Relaxed surfaces of HfSc2Au6 (I4/mmm)

Miller indices refer to the conventional cell with roughly a = 3.5 Å, c = 26.0 Å. A slab's termination, or an adsorbate's site, needn't be the most stable one. Unless it was free, the lattice is the bulk crystal's, which may come from another functional.

A (110) slab (30 Au, 5 Hf and 10 Sc atoms), relaxed in PBEsol:
45
Lattice="4.9702 0 0 -2.4851 13.018 0 0 0 24.9404" pbc="T T F"
Au 2.485 1.422 7.54
Au 0 2.892 7.49
Sc 2.485 4.329 7.476
Sc 0 8.689 7.476
Au 2.485 10.126 7.49
Au 0 11.596 7.54
Hf 0 0 7.55
Au -0.001 5.743 7.55
Au 2.486 7.275 7.55
Hf 2.485 0 9.945
Au 0 1.426 10.008
Au 2.485 2.924 10.003
Sc 0 4.344 9.958
Au 2.485 5.744 9.986
Au 0 7.274 9.986
Sc 2.485 8.674 9.958
Au 0 10.094 10.003
Au 2.485 11.592 10.008
Hf 0 0 12.47
Au 2.485 1.431 12.47
Au 0.001 2.909 12.47
Sc 2.485 4.354 12.47
Au 0 5.754 12.47
Au 2.485 7.264 12.47
Sc 0 8.664 12.47
Au 2.484 10.109 12.47
Au 0 11.587 12.47
Au 0 1.426 14.933
Au 2.485 2.924 14.938
Au 0 10.094 14.938
Au 2.485 11.592 14.933
Hf 2.485 0 14.995
Sc 0 4.344 14.982
Au 2.485 5.744 14.954
Au 0 7.274 14.954
Sc 2.485 8.674 14.982
Hf 0 0 17.39
Au 2.485 1.422 17.4
Au -0.001 5.743 17.39
Au 2.486 7.275 17.39
Au 0 11.596 17.4
Au 0 2.892 17.45
Sc 2.485 4.329 17.465
Sc 0 8.689 17.465
Au 2.485 10.126 17.45

A (112) slab (30 Au, 5 Hf and 10 Sc atoms), relaxed in PBEsol:
45
Lattice="4.9702 0 0 0 13.2531 0 0 0 26.9236" pbc="T T F"
Au 0 6.739 7.79
Sc 2.485 8.17 7.828
Au 0 9.558 7.993
Au 2.485 10.935 8.358
Hf 0 12.323 8.639
Au 2.485 0.466 8.882
Au 0 1.892 9.092
Sc 2.485 3.318 9.351
Au 0 4.664 9.638
Au 2.485 6.182 9.796
Sc 0 7.597 10.256
Au 2.485 8.974 10.511
Au 0 10.445 10.788
Hf 2.485 11.872 10.988
Au 0 0 11.3
Au 2.485 1.482 11.586
Sc 0 2.881 11.79
Au 2.485 4.278 12.047
Au 0 5.732 12.403
Sc 2.485 7.092 12.646
Au 0 8.529 12.948
Au 2.485 9.979 13.196
Hf 0 11.389 13.462
Au 2.485 12.8 13.728
Au 0 0.997 13.976
Sc 2.485 2.433 14.277
Au 0 3.793 14.521
Au 2.485 5.247 14.876
Sc 0 6.645 15.133
Au 2.485 8.043 15.337
Au 0 9.525 15.624
Hf 2.485 10.906 15.936
Au 0 12.334 16.136
Au 2.485 0.551 16.413
Sc 0 1.928 16.667
Au 2.485 3.343 17.128
Au 0 4.861 17.285
Sc 2.485 6.207 17.573
Au 0 7.633 17.832
Au 2.485 9.06 18.041
Hf 0 10.455 18.285
Au 2.485 11.843 18.565
Au 0 13.221 18.931
Sc 2.485 1.355 19.095
Au 0 2.786 19.134

A (114) slab (30 Au, 5 Hf and 10 Sc atoms), relaxed in PBEsol with the first 17 atoms held:
45
Lattice="4.9702 0 0 2.4851 13.9345 0 0 0 26.8526" pbc="T T F"
Au 2.485 0.053 11.369
Au 2.485 7.676 11.62
Sc 4.97 1.408 11.886
Au 4.97 9.048 12.143
Au 2.485 2.72 12.388
Hf 2.485 10.389 12.655
Au 4.97 4.123 12.923
Au 4.97 11.73 13.167
Sc 2.485 5.436 13.424
Au 2.485 13.102 13.691
Au 4.97 6.79 13.941
Sc 2.485 0.521 14.208
Au 2.485 8.161 14.465
Au 4.97 1.834 14.709
Hf 4.97 9.503 14.977
Au 2.485 3.237 15.245
Au 2.485 10.844 15.489
Au 4.97 10.854 7.688
Hf 2.485 12.248 8.116
Au 4.97 13.548 8.512
Au 4.97 5.839 8.571
Sc 2.485 7.247 8.864
Au 4.97 0.931 9.058
Au 4.97 8.557 9.248
Sc 2.485 2.281 9.543
Au 2.485 9.945 9.664
Au 4.97 3.536 10.057
Hf 4.97 11.259 10.319
Au 2.485 4.999 10.5
Au 2.485 12.572 10.878
Sc 4.97 6.323 11.144
Sc 4.97 4.563 15.718
Au 4.97 12.251 15.994
Au 2.485 5.907 16.423
Sc 2.485 13.56 16.504
Au 4.97 7.348 16.81
Au 2.485 0.933 17.164
Hf 2.485 8.639 17.266
Au 4.97 2.341 17.581
Au 4.97 9.971 17.767
Sc 2.485 3.632 18.007
Au 4.97 5.04 18.3
Au 2.485 11.233 18.392
Sc 4.97 12.572 18.784
Au 4.97 0.026 19.097

A (116) slab (30 Au, 5 Hf and 10 Sc atoms), relaxed in PBEsol:
45
Lattice="4.9702 0 0 0 15.0017 0 0 0 25.053" pbc="T T F"
Au 0 2.491 7.745
Au 0 12.498 7.669
Au 0 7.48 7.761
Sc 2.485 3.829 8.268
Sc 2.485 8.813 8.278
Hf 2.485 13.81 8.332
Au 0 0.015 8.879
Au 0 5.008 8.912
Au 0 10.026 8.888
Au 2.485 1.343 9.508
Au 2.485 11.328 9.533
Au 2.485 6.343 9.565
Sc 0 2.532 10.392
Sc 0 7.52 10.401
Hf 0 12.524 10.351
Au 2.485 3.78 11.058
Au 2.485 8.804 11.068
Au 2.485 13.78 11.098
Au 0 0.05 11.814
Au 0 5.062 11.826
Au 0 10.047 11.826
Sc 2.485 1.304 12.524
Sc 2.485 6.288 12.529
Hf 2.485 11.297 12.527
Au 0 2.529 13.227
Au 0 7.541 13.239
Au 0 12.547 13.227
Au 2.485 3.812 13.995
Au 2.485 8.813 13.955
Au 2.485 13.789 13.985
Sc 0 0.072 14.652
Sc 0 5.06 14.661
Hf 0 10.07 14.702
Au 2.485 1.249 15.488
Au 2.485 6.248 15.545
Au 2.485 11.266 15.52
Au 0 2.583 16.141
Au 0 7.576 16.174
Au 0 12.567 16.165
Hf 2.485 8.783 16.721
Sc 2.485 3.762 16.785
Sc 2.485 13.78 16.775
Au 0 0.111 17.292
Au 0 5.101 17.308
Au 0 10.095 17.384
